Relaxed surfaces of LuMn3B2 (P6/mmm)

Miller indices refer to the conventional cell with roughly a = 5.2 Å, c = 3.0 Å. A slab's termination, or an adsorbate's site, needn't be the most stable one. Unless it was free, the lattice is the bulk crystal's, which may come from another functional.

A (10-10) slab (6 B, 3 Lu and 9 Mn atoms, net moment 21.9 μB), relaxed in r2SCAN with the first 6 atoms held:
18
Lattice="3.0787 0 0 0 5.1698 0 0 0 27.1791" pbc="T T F"
Mn 1.539 0 12.097
Lu 0 2.585 12.097
B 0 0 13.59
Mn 1.539 1.292 14.336
Mn 1.539 3.877 14.336
B 0 2.585 15.082
Mn 1.539 2.585 7.497
Lu 0 0 7.783
B 0 2.585 9
Mn 1.539 1.302 9.848
Mn 1.539 3.868 9.848
B 0 0 10.596
Lu 0 0 16.586
Mn 1.539 2.585 16.594
B 0 2.585 18.055
Mn 1.539 1.289 18.892
Mn 1.539 3.881 18.892
B 0 0 19.223

A (20-21) slab (24 B, 12 Lu and 36 Mn atoms, net moment 89.9 μB), relaxed in r2SCAN:
72
Lattice="8.04 0 0 -3.3242 9.7906 0 0 0 26.1034" pbc="T T F"
Lu 4.493 9.707 7.774
B 2.447 3.518 8.296
B 0.665 8.477 8.327
Mn 0.473 2.821 8.502
Mn 4.554 2.932 8.548
Mn 3.717 5.33 8.526
Mn -1.282 7.819 8.523
Mn 5.227 0.388 8.619
Mn 2.669 7.753 8.568
B 6.459 2.083 8.825
B 4.686 7.172 8.846
Lu 0.627 5.667 9.331
Lu 2.378 0.814 9.372
B 4.73 4.336 10.128
B 3.075 9.218 10.106
Mn 7.595 1.193 10.347
Mn 6.732 3.639 10.281
Mn 2.722 3.657 10.323
Mn 5.884 6.106 10.29
Mn 1.042 8.538 10.374
Mn 5.093 8.569 10.361
B 0.699 2.959 10.647
B -0.971 7.861 10.66
Lu 3.03 6.492 11.244
Lu 4.704 1.6 11.275
B -0.968 5.13 11.813
B 0.692 0.239 11.855
Mn 1.862 2.002 12.128
Mn 1.034 4.448 12.123
Mn 0.203 6.884 12.131
Mn -0.635 9.342 12.132
Mn 5.082 4.456 12.183
Mn 3.407 9.343 12.175
B 3.051 3.767 12.47
B 1.386 8.658 12.474
Lu 7.074 2.419 13.05
Lu 5.412 7.279 13.053
B 3.059 1.04 13.629
B 1.394 5.932 13.633
Mn 1.038 0.356 13.929
Mn -0.637 5.242 13.92
Mn 5.08 0.357 13.971
Mn 4.242 2.815 13.973
Mn 3.412 5.251 13.981
Mn 2.583 7.697 13.975
B 3.753 9.46 14.248
B 5.413 4.569 14.291
Lu -0.259 8.099 14.828
Lu 1.416 3.207 14.859
B 5.416 1.838 15.444
B 3.746 6.739 15.456
Mn 7.393 1.129 15.743
Mn 3.403 1.16 15.729
Mn 6.601 3.593 15.813
Mn 1.723 6.041 15.78
Mn 5.753 6.06 15.823
Mn 4.89 8.506 15.756
B 1.371 0.481 15.997
B -0.284 5.362 15.976
Lu 2.068 8.885 16.732
Lu 3.818 4.032 16.773
B -0.241 2.527 17.257
B -2.014 7.616 17.279
Mn 1.776 1.945 17.536
Mn -0.781 9.311 17.485
Mn 5.727 1.88 17.58
Mn 0.728 4.369 17.577
Mn -0.108 6.767 17.555
Mn 3.972 6.878 17.601
B 3.781 1.221 17.776
B 1.999 6.18 17.807
Lu 4.668 9.782 18.329

A (11-20) slab (8 B, 4 Lu and 12 Mn atoms, net moment 31.6 μB), relaxed in r2SCAN with the first 12 atoms held:
24
Lattice="3.0787 0 0 0 8.9543 0 0 0 24.2871" pbc="T T F"
Mn 1.539 0 10.205
B 0 1.492 10.205
Lu 0 4.477 10.205
B 0 7.462 10.205
Mn 1.539 2.239 11.497
Mn 1.539 6.716 11.497
Lu 0 0 12.79
B 0 2.985 12.79
Mn 1.539 4.477 12.79
B 0 5.97 12.79
Mn 1.539 2.239 14.082
Mn 1.539 6.716 14.082
Mn 1.539 4.477 7.501
B 0 3.082 7.849
B 0 5.872 7.849
Lu 0 0 7.871
Mn 1.539 2.209 8.836
Mn 1.539 6.745 8.836
Lu 0 4.477 15.204
B 0 1.597 15.448
B 0 7.358 15.448
Mn 1.539 0 15.492
Mn 1.539 2.386 16.798
Mn 1.539 6.568 16.798

A (11-21) slab (24 B, 12 Lu and 36 Mn atoms, net moment 88.8 μB), relaxed in r2SCAN:
72
Lattice="8.04 0 0 0 8.9543 0 0 0 27.118" pbc="T T F"
Mn 8.01 0 7.59
Lu 4.623 0 8.584
Mn 2.778 2.275 8.621
Mn 2.778 6.679 8.621
B 0.739 1.605 8.653
Mn 6.767 2.216 8.658
B 4.774 2.825 8.672
Lu 0.523 4.477 8.661
B 4.774 6.129 8.672
Mn 6.767 6.738 8.658
B 0.739 7.349 8.653
Mn 5.84 4.477 9.545
Mn 1.888 0 9.58
Lu 3.102 4.477 10.517
Lu 7.08 0 10.568
B 3.067 1.488 10.615
Mn 5.085 2.229 10.62
Mn 1.081 2.279 10.601
B 7.09 3.017 10.619
B 7.09 5.937 10.619
Mn 1.081 6.675 10.601
Mn 5.085 6.725 10.62
B 3.067 7.466 10.615
Mn 4.241 0 11.58
Mn 0.245 4.477 11.612
Lu 1.403 0 12.552
B 5.414 1.485 12.584
Mn 3.398 2.24 12.567
Mn 7.425 2.239 12.57
B 1.394 2.984 12.585
Lu 5.422 4.477 12.559
B 1.394 5.971 12.585
Mn 3.398 6.714 12.567
Mn 7.425 6.716 12.57
B 5.414 7.47 12.584
Mn 2.566 4.477 13.548
Mn 6.595 0 13.57
B 7.767 1.494 14.533
Mn 1.736 2.238 14.548
B 3.747 2.993 14.534
B 3.747 5.962 14.534
Mn 1.736 6.716 14.548
B 7.767 7.461 14.533
Lu 3.739 0 14.559
Mn 5.763 2.237 14.551
Lu 7.758 4.477 14.566
Mn 5.763 6.717 14.551
Mn 0.876 0 15.506
Mn 4.92 4.477 15.538
B 2.071 1.46 16.499
Mn 0.04 2.198 16.517
Mn 4.076 2.248 16.498
B 6.094 2.989 16.503
Lu 2.081 4.477 16.55
B 6.094 5.965 16.503
Mn 4.076 6.706 16.498
Mn 0.04 6.756 16.517
B 2.071 7.494 16.499
Lu 6.059 0 16.601
Mn 7.273 4.477 17.538
Mn 3.321 0 17.573
B 4.387 1.652 18.446
B 4.387 7.302 18.446
Lu 0.598 0 18.457
Mn 6.383 2.202 18.497
Mn 2.394 2.261 18.46
B 0.382 2.872 18.465
Lu 4.538 4.477 18.534
B 0.382 6.082 18.465
Mn 2.394 6.693 18.46
Mn 6.383 6.752 18.497
Mn 1.151 4.477 19.528

A (30-31) slab (32 B, 16 Lu and 48 Mn atoms, net moment 120.6 μB), relaxed in r2SCAN:
96
Lattice="10.5847 0 0 -2.525 10.0265 0 0 0 25.9834" pbc="T T F"
Mn -0.708 7.817 7.569
Mn 8.122 0.682 8.307
Mn 7.469 3.246 8.317
Mn 6.865 5.689 8.314
Mn 6.223 8.269 8.304
B 4.176 9.049 8.339
Lu 2.431 0.661 8.419
B 5.419 4.029 8.371
Lu 1.189 5.581 8.421
B 8.044 7.354 8.448
B 9.269 2.338 8.534
Mn 2.223 8.556 8.893
Mn 3.493 3.547 8.962
B 0.194 8.044 9.466
Mn 0.074 1.365 9.626
Lu 5.366 1.352 9.602
B 1.424 3.027 9.59
Mn -0.555 3.848 9.629
Mn -1.197 6.343 9.637
Lu 4.108 6.367 9.594
Mn -1.833 8.887 9.635
B 8.065 4.699 9.761
B 6.809 9.71 9.755
Mn 6.068 4.199 10.31
Mn 4.804 9.202 10.29
Mn 2.753 2.026 10.933
Mn 2.12 4.535 10.934
Mn 1.477 7.04 10.907
Mn 0.849 9.538 10.907
B 1.427 0.357 10.974
Lu 8.049 2.026 11.013
B 4.09 3.7 11.007
B 0.156 5.374 10.979
Lu 6.79 7.042 10.998
B 2.826 8.705 10.961
Mn 8.787 4.885 11.71
Mn 7.543 9.89 11.707
Mn 6.085 0.194 12.298
B 4.097 1.024 12.276
Lu 0.16 2.707 12.344
Mn 5.445 2.7 12.309
B 6.788 4.378 12.344
Mn 4.813 5.219 12.313
B 2.828 6.052 12.275
Mn 4.191 7.722 12.303
B 5.536 9.388 12.33
Lu -1.111 7.715 12.374
Mn 2.139 0.531 12.992
Mn 0.871 5.558 12.992
B 6.806 1.711 13.639
Lu 2.85 3.382 13.64
Lu 1.595 8.4 13.61
B 0.182 0.037 13.708
Mn 8.781 0.87 13.67
Mn 8.149 3.389 13.674
B -1.087 5.065 13.707
Mn 7.509 5.895 13.685
B 5.533 6.728 13.654
Mn 6.878 8.394 13.68
Mn 4.807 1.204 14.273
Mn 3.526 6.225 14.277
B 2.853 0.715 15.005
Mn 0.89 1.554 15.05
B 9.504 2.389 14.976
Mn 0.256 4.063 15.05
Lu 5.546 4.063 14.97
B 1.582 5.732 15.009
B 8.243 7.411 15.023
Lu 4.279 9.073 14.985
Mn -0.365 6.578 15.077
Mn -0.992 9.075 15.077
Mn 7.526 1.89 15.673
Mn 6.265 6.913 15.694
B 5.529 1.39 16.223
B 4.26 6.406 16.228
Mn 2.318 7.228 16.349
Mn 1.682 9.773 16.346
Mn 3.565 2.241 16.354
B 1.585 3.062 16.394
Mn 2.935 4.724 16.358
Lu 8.228 4.737 16.381
Lu 6.961 9.749 16.389
B 0.291 8.072 16.518
Mn -0.483 2.542 17.021
Mn -1.739 7.56 17.091
B 4.325 3.751 17.449
B 3.025 8.762 17.535
Lu 1.821 0.509 17.562
B 8.175 2.06 17.613
Lu 0.578 5.428 17.564
B 6.893 7.067 17.645
Mn 6.729 0.4 17.669
Mn 6.125 2.843 17.666
Mn 5.472 5.407 17.676
Mn 4.846 7.846 17.679
Mn 1.193 8.299 18.414

A (21-30) slab (14 B, 7 Lu and 21 Mn atoms, net moment 53.9 μB), relaxed in r2SCAN with the first 15 atoms held:
42
Lattice="3.0787 0 0 0 13.678 0 0 0 27.3675" pbc="T T F"
B 0 3.908 11.568
Lu 0 0.977 12.133
Mn 1.539 7.816 12.133
B 0 11.724 12.697
Mn 1.539 3.419 12.979
Mn 1.539 10.258 12.979
B 0 8.793 13.261
Lu 0 5.862 13.825
Mn 1.539 12.701 13.825
B 0 2.931 14.389
Mn 1.539 1.465 14.671
Mn 1.539 8.304 14.671
B 0 0 14.953
Mn 1.539 3.908 15.517
Lu 0 10.747 15.517
Mn 1.539 9.15 7.799
B 0 10.512 7.906
B 0 7.878 8.427
Mn 1.539 11.677 8.605
Lu 0 4.914 9.007
Mn 1.539 0.538 9.453
B 0 1.952 9.549
Mn 1.539 7.236 9.56
B 0 12.674 9.815
Mn 1.539 2.963 10.391
Lu 0 9.757 10.446
B 0 6.822 11.038
Mn 1.539 12.201 11.229
Mn 1.539 5.367 11.324
B 0 7.795 16.072
Mn 1.539 6.322 16.364
Mn 1.539 13.204 16.413
B 0 4.815 16.751
Lu 0 1.942 17.051
Mn 1.539 8.799 17.229
B 0 12.825 17.869
Mn 1.539 4.306 18.164
Mn 1.539 11.259 18.203
B 0 9.677 18.453
Lu 0 6.845 18.738
Mn 1.539 0.177 19.054
Mn 1.539 9.165 19.912
